Relaxed structures from a DFT study of an interstitial O2 molecule in amorphous In-Ga-Zn oxide (In:Ga:Zn = 3:2:1)

They can include metastable forms and reference structures, such as a clean host or a free molecule. Learned potentials proposed many of the starting structures, and made any amorphous part.

A periodic cell (Ga24In36O104Zn12, charge -2), relaxed in HSE06:
176
Lattice="13.0718 0 0 0 13.0718 0 0 0 13.0718" pbc="T T T"
In 1.341 6.606 0.037
In 4.763 5.799 0.214
O 9.643 6.64 0.247
O 9 1.539 0.279
O 3.544 2.487 0.346
O 2.1 10.72 0.325
In 2.359 12.796 0.282
O 11.028 3.834 0.432
O 4.514 12.951 0.38
In 12.655 2.595 0.491
Ga 11.182 5.653 0.548
Ga 6.028 8.684 0.506
Zn 9.757 8.52 0.652
O 7.875 9.181 0.666
Zn 9.151 3.432 0.773
O 6.742 6.597 0.809
Ga 4.986 1.6 1.238
Ga 2.398 3.659 1.24
Ga 1.044 9.495 1.201
O 11.698 0.888 1.254
O 2.955 5.492 1.264
Ga 5.515 11.69 1.349
O 7.268 12.217 1.417
O 5.855 4.29 1.459
O 12.588 10.559 1.601
O 1.002 7.727 1.724
O 5.677 3.101 2.225
O 0.575 3.243 2.239
O 1.92 0.25 2.253
O 11.598 5.993 2.291
O 5.705 8.823 2.33
O 8.676 4.079 2.541
O 4.283 11.126 2.522
O 9.852 9.014 2.579
In 7.116 5.501 2.683
O 5.082 0.811 2.977
O 2.985 3.449 3.047
O 1.932 9.837 2.993
Ga 11.43 0.656 3.075
In 7.69 9.054 3.065
O 10.314 12.287 3.098
Zn 8.315 12.642 3.052
Ga 4.05 9.32 3.179
In 11.272 10.389 3.218
In 1.234 11.744 3.375
In 12.646 4.659 3.512
In 3.397 5.614 3.541
O 8.34 6.978 3.472
O 11.026 2.405 3.625
O 3.285 7.683 3.611
In 1.487 1.94 3.737
In 10.503 7.164 3.708
Ga 9.245 2.891 3.771
O 8.211 1.368 3.874
O 5.476 5.42 3.915
In 1.158 7.962 3.855
O 7.649 11.026 3.905
O 13.002 0.527 4.071
In 4.636 2.627 4.128
O 12.143 8.54 4.109
O 1.242 5.837 4.178
In 4.355 12.315 4.224
O 12.682 11.166 4.602
O 4.454 10.057 4.848
O 3.115 1.341 4.887
O 11.273 5.476 4.863
O 0.287 3.295 5.125
O 7.286 8.823 5.185
O 2.437 11.751 5.171
O 3.46 4.634 5.509
O 9.438 3.143 5.644
Zn 8.028 7.11 5.59
O 5.907 2.918 5.707
Ga 7.867 10.568 5.667
In 7.58 1.648 5.827
In 11.493 2.494 5.815
O 9.894 7.515 5.854
Zn 12.597 9.582 5.87
Zn 2.796 9.892 5.917
Ga 12.695 12.634 5.881
In 5.456 5.177 6.03
O 1.305 8.691 6.043
O 11.058 0.458 6.085
In 1.486 4.858 6.108
Zn 5.521 9.009 6.053
O 9.599 10.43 6.245
O 5.001 12.822 6.172
O 7.476 5.461 6.27
O 7.904 12.665 6.343
O 5.039 7.204 6.417
Ga 11.352 6.407 6.472
In 2.898 0.144 6.648
O 0.846 0.66 6.757
O 12.302 11.227 7.101
O 12.996 5.724 7.165
O 11.917 8.185 7.178
O 6.674 10.446 7.248
In 9.956 12.195 7.245
In 8.738 4.326 7.339
Ga 6.304 12.253 7.297
O 3.856 9.286 7.541
In 9.989 8.853 7.634
O 7.977 2.423 7.729
O 10.377 5.499 7.833
O 11.933 2.678 7.913
O 1.957 3.963 7.949
Ga 4.122 7.354 7.963
In 0.663 7.883 8.126
O 3.136 1.52 8.198
In 0.903 2.144 8.235
O 4.833 5.258 8.214
O 8.144 8.146 8.336
In 3.942 3.389 8.447
O 2.43 6.816 8.406
O 2.961 11.98 8.473
O 6.586 0.033 8.875
O 9.426 0.152 8.949
O 10.42 10.561 8.927
Ga 12.234 11.073 8.943
In 11.95 4.728 8.986
Ga 3.701 10.38 8.989
Ga 6.964 1.81 9.112
O 8.056 4.943 9.35
In 6.729 9.266 9.314
O 12.265 12.899 9.393
In 10.834 1.51 9.508
O 5.697 3.044 9.519
O 5.218 7.659 9.509
O 0.136 9.611 9.547
Zn 8.901 6.798 9.587
O 13.053 6.517 9.712
Ga 3.006 0.294 9.761
O 5.321 10.729 9.824
In 1.811 5.354 9.858
In 6.103 5.677 9.871
O 10.467 7.852 9.861
Zn 8.101 12.206 9.908
O 10.44 3.518 9.98
O 1.339 1.191 10.079
O 0.363 3.706 10.097
O 2.875 9.329 10.22
O 3.01 3.514 10.498
O 8.068 2.074 10.623
Ga 8.781 3.8 10.646
Zn 9.834 9.586 10.576
O 8.065 10.349 10.643
O 4.502 0.874 10.667
O 7.507 6.974 11.015
Zn 3.794 7.89 11.037
Ga 13.026 0.235 11.102
In 12.177 7.875 11.136
Ga 1.496 2.765 11.318
O 2.798 12.111 11.254
In 1.504 10.321 11.351
In 4.76 2.825 11.507
O 2.62 6.359 11.493
In 5.056 12.075 11.455
O 11.443 1.21 11.577
O 5.345 4.856 11.591
O 7.201 12.675 11.626
O 12.958 11.608 11.723
O 10.821 9.221 12.247
Ga 7.58 1.276 12.257
O 8.386 4.404 12.305
O 0.692 8.658 12.347
O 0.957 1.231 12.509
O 12.447 6.25 12.474
Ga 8.006 6.198 12.585
O 1.184 3.87 12.828
O 4.654 7.825 12.755
In 7.981 11.081 12.823
O 9.965 11.842 12.813
O 6.12 2.051 12.878
O 5.738 10.539 12.914
Ga 10.463 0.499 13.015
Zn 11.679 10.834 12.954
